Relaxed crystal structures

ErSbO4 (P-1), relaxed in r2SCAN:
{"group": "P-1", "cell": {"a": 5.305, "b": 7.444, "c": 7.555, "alpha": 81.34, "beta": 88.02, "gamma": 89.66}, "sites": [["Er", "2i", 0.2139, 0.39, 0.3437], ["Er", "2i", 0.2639, 0.8854, 0.3675], ["Sb", "2i", 0.2387, 0.3061, 0.8359], ["Sb", "2i", 0.2754, 0.8089, 0.836], ["O", "2i", 0.006, 0.8839, 0.67], ["O", "2i", 0.0399, 0.3257, 0.6128], ["O", "2i", 0.0883, 0.8108, 0.0661], ["O", "2i", 0.1254, 0.5621, 0.8308], ["O", "2i", 0.3937, 0.0611, 0.8269], ["O", "2i", 0.4007, 0.3061, 0.0689], ["O", "2i", 0.4664, 0.6198, 0.3141], ["O", "2i", 0.4907, 0.8227, 0.6102]]}

SmBi3O6 (P21/c), relaxed in r2SCAN:
{"group": "P2_1/c", "cell": {"a": 5.656, "b": 11.125, "c": 11.177, "beta": 96}, "sites": [["Sm", "4e", 0.2553, 0.0149, 0.6118], ["Bi", "4e", 0.3101, -0.0231, 0.1269], ["Bi", "4e", 0.7676, 0.2782, 0.1178], ["Bi", "4e", 0.2818, 0.2329, 0.3581], ["O", "4e", 0.4165, 0.1174, -0.0323], ["O", "4e", 0.5043, 0.0964, 0.242], ["O", "4e", 0.5088, 0.1278, 0.4953], ["O", "4e", 0.5115, 0.1529, 0.7416], ["O", "4e", -0.0055, 0.138, 0.4785], ["O", "4e", 0.9652, 0.0879, 0.7246]]}

TmAsO4 (I41/amd), relaxed in r2SCAN:
{"group": "I4_1/amd", "origin": 2, "cell": {"a": 6.964, "c": 6.231}, "sites": [["Tm", "4a", 0, 0.75, 0.125], ["As", "4b", 0, 0.25, 0.375], ["O", "16h", 0, 0.067, 0.1977]]}
